Relaxed surfaces of GeCdIn2P4 (I-42m)

Miller indices refer to the conventional cell with roughly a = 5.8 Å, c = 11.3 Å. A slab's termination, or an adsorbate's site, needn't be the most stable one. Unless it was free, the lattice is the bulk crystal's, which may come from another functional.

A (102) slab with H added as an adsorbate (4 Cd, 4 Ge, 1 H, 8 In and 16 P atoms, net moment 1 μB), relaxed in r2SCAN+rVV10 with the first 16 atoms held:
33
Lattice="5.8154 0 0 0 16.1987 0 0 0 20.7004" pbc="T T F"
P 1.343 4.159 5.706
P 1.583 8.335 5.783
P 1.632 12.022 5.868
P 1.219 16.166 5.943
Cd 2.627 2.087 6.414
In 2.621 6.116 6.502
Ge 2.645 10.117 6.606
In 2.684 14.247 6.573
Cd 0.106 8.075 7.943
In 0.074 12.171 7.905
Ge 0.162 0.033 7.987
In 0.224 4.006 7.974
P 4.577 1.9 8.064
P 4.372 10.136 8.087
P 4.602 14.316 8.171
P 4.419 6.018 8.266
P 1.528 0.006 9.924
P 1.687 7.926 10.045
P 1.662 4.12 10.138
P 1.44 12.016 10.097
In 3.136 2.031 10.21
Ge 3.051 6.008 10.208
Cd 2.935 14.07 10.179
In 3.047 10.064 10.321
In 5.604 0.094 11.716
In 5.59 7.974 11.668
Cd 5.525 3.984 11.781
Ge 0.162 11.927 12.015
P 4.71 13.907 12.057
P 4.101 6.056 12.256
P 4.529 10.154 12.403
P 4.21 1.92 12.526
H 4.072 13.844 13.319

A (102) slab with H added as an adsorbate (4 Cd, 4 Ge, 1 H, 8 In and 16 P atoms, net moment 1 μB), relaxed in r2SCAN+rVV10 with the first 16 atoms held:
33
Lattice="5.8154 0 0 0 16.1987 0 0 0 20.7004" pbc="T T F"
P 1.343 4.159 5.706
P 1.583 8.335 5.783
P 1.632 12.022 5.868
P 1.219 16.166 5.943
Cd 2.627 2.087 6.414
In 2.621 6.116 6.502
Ge 2.645 10.117 6.606
In 2.684 14.247 6.573
Cd 0.106 8.075 7.943
In 0.074 12.171 7.905
Ge 0.162 0.033 7.987
In 0.224 4.006 7.974
P 4.577 1.9 8.064
P 4.372 10.136 8.087
P 4.602 14.316 8.171
P 4.419 6.018 8.266
P 1.533 16.12 9.926
P 1.675 7.93 10.044
In 3.059 1.972 10.126
P 1.698 4.124 10.121
P 1.41 12.064 10.111
Ge 3.056 6.037 10.196
In 3.004 10.103 10.324
Cd 3.076 14.005 10.297
In 5.574 8.043 11.662
In 5.592 15.787 11.682
Cd 5.615 4.227 11.759
Ge 0.047 12.036 12.01
P 4.623 1.876 12.155
P 4.068 6.114 12.278
P 4.503 10.183 12.379
P 4.435 13.805 12.511
H 3.69 1.788 13.217

A (102) slab with H added as an adsorbate (4 Cd, 4 Ge, 1 H, 8 In and 16 P atoms, net moment 0.3 μB), relaxed in r2SCAN+rVV10 with the first 16 atoms held:
33
Lattice="5.8154 0 0 0 16.1987 0 0 0 20.7004" pbc="T T F"
P 1.343 4.159 5.706
P 1.583 8.335 5.783
P 1.632 12.022 5.868
P 1.219 16.166 5.943
Cd 2.627 2.087 6.414
In 2.621 6.116 6.502
Ge 2.645 10.117 6.606
In 2.684 14.247 6.573
Cd 0.106 8.075 7.943
In 0.074 12.171 7.905
Ge 0.162 0.033 7.987
In 0.224 4.006 7.974
P 4.577 1.9 8.064
P 4.372 10.136 8.087
P 4.602 14.316 8.171
P 4.419 6.018 8.266
P 1.505 16.143 9.927
P 1.695 7.941 10.041
P 1.678 4.113 10.121
P 1.427 12.073 10.071
In 3.114 1.967 10.218
Ge 3.071 6.015 10.214
In 3.025 10.12 10.331
Cd 3.056 14.059 10.31
In 5.592 8.022 11.655
In 5.511 16.045 11.706
Cd 5.559 3.969 11.752
Ge 0.081 12.089 11.974
P 4.132 6.054 12.253
P 4.527 10.204 12.353
P 4.468 13.875 12.425
P 4.276 1.882 12.452
H 1.115 12.021 13.111

A (102) slab (4 Cd, 4 Ge, 8 In and 16 P atoms), relaxed in r2SCAN+rVV10 with the first 16 atoms held:
32
Lattice="5.8154 0 0 0 16.1987 0 0 0 20.7004" pbc="T T F"
P 1.343 4.159 5.706
P 1.583 8.335 5.783
P 1.632 12.022 5.868
P 1.219 16.166 5.943
Cd 2.627 2.087 6.414
In 2.621 6.116 6.502
Ge 2.645 10.117 6.606
In 2.684 14.247 6.573
Cd 0.106 8.075 7.943
In 0.074 12.171 7.905
Ge 0.162 0.033 7.987
In 0.224 4.006 7.974
P 4.577 1.9 8.064
P 4.372 10.136 8.087
P 4.602 14.316 8.171
P 4.419 6.018 8.266
P 1.514 16.189 9.933
P 1.693 7.896 10.029
P 1.67 4.112 10.134
P 1.462 12.073 10.113
In 3.131 2.008 10.227
Ge 3.068 5.981 10.213
In 2.982 10.041 10.297
Cd 3.014 14.13 10.256
In 5.591 7.963 11.628
Ge 5.553 12.095 11.598
In 5.53 16.096 11.697
Cd 5.537 3.927 11.786
P 4.125 6.046 12.256
P 4.538 10.189 12.334
P 4.49 13.876 12.417
P 4.25 1.852 12.494
